Relaxed point defects in Zn3Al3O8 (R-3m)

Each is one defect in a periodic cell, named by the atoms that it adds and removes. Nearby atoms may have rearranged, and its site needn't be the most stable one. Unless it was free, the lattice is the bulk crystal's, which may come from another functional.

One O vacancy (Al18O47Zn18, net moment 3.9 μB), relaxed in r2SCAN:
83
Lattice="8.6013 1.6553 4.7686 5.7342 -6.6213 -4.7686 -2.8671 8.2766 -4.7686" pbc="T T T"
O 4.184 0.891 -8.194
Al 4.305 2.474 -7.133
O 2.86 1.661 -6.15
O 1.292 4.126 -6.184
O 4.175 -0.913 -6.1
O 5.742 1.794 -6.11
O 4.418 4.07 -6.103
Zn 5.727 0 -5.353
Zn 2.852 4.973 -5.369
Zn 5.73 3.312 -4.765
Zn 6.074 -3.511 -4.337
Zn 2.883 1.642 -4.19
Zn 8.603 1.656 -4.186
Zn 0.013 6.612 -4.159
O 5.738 -5.102 -3.418
O 8.589 -4.953 -3.377
O 7.276 -2.413 -3.417
O 9.902 -2.405 -3.417
O 2.943 -0.205 -3.425
O 8.568 -0.144 -3.439
O 5.682 -0.006 -3.38
O 11.454 -0.001 -3.381
O 1.332 2.534 -3.424
O 4.418 2.552 -3.416
O 7.046 2.552 -3.423
O 10.152 2.574 -3.442
O -0.008 4.811 -3.437
O 5.734 4.825 -3.421
O 2.861 4.968 -3.407
O 8.585 5.008 -3.382
O 1.561 7.529 -3.433
Al 8.608 -3.304 -2.359
Al 7.138 -0.828 -2.39
Al 10.013 -0.817 -2.382
Al 12.884 -0.836 -2.388
Al 5.74 1.687 -2.37
Al 11.449 1.658 -2.387
Al 1.439 4.147 -2.42
Al 4.293 4.143 -2.39
Al 7.143 4.117 -2.37
Al 10.026 4.159 -2.397
Al 2.866 6.624 -2.393
Al 4.282 -0.634 -2.24
Al 8.421 6.535 -2.24
O 2.936 -1.697 -1.432
O 8.58 -1.649 -1.375
O 5.67 -1.528 -1.413
O 1.343 0.744 -1.353
O 7.033 0.753 -1.357
O 10.115 0.779 -1.386
O 0.007 3.303 -1.396
O 5.726 3.313 -1.371
O 8.601 3.461 -1.359
O 1.541 5.725 -1.358
O 4.166 5.722 -1.361
O 2.879 8.268 -1.377
O 5.772 8.388 -1.372
O 9.919 -4.206 -1.334
O 11.47 -1.513 -1.323
O 4.43 0.852 -1.274
O 2.846 3.467 -1.34
O 7.204 5.669 -1.278
Zn 11.483 -3.318 -0.589
Zn 2.855 1.693 -0.555
Zn 8.582 1.664 -0.606
Zn 5.669 6.626 -0.554
Zn 11.39 0.044 -0.059
Zn 5.77 0.013 0.023
Zn 8.602 4.928 0.017
Zn 2.869 4.986 -0.006
Zn 5.75 9.897 -0.009
Zn 8.619 -1.664 0.585
Zn 5.726 3.314 0.596
O 7.069 -0.767 1.345
O 10.254 -0.795 1.339
O 5.751 1.53 1.375
O 8.635 1.634 1.363
O 7.284 4.185 1.372
Al 4.314 0.833 2.391
Al 7.183 0.813 2.389
Al 10.047 0.816 2.361
Al 8.612 3.286 2.36
O 7.317 2.4 3.432
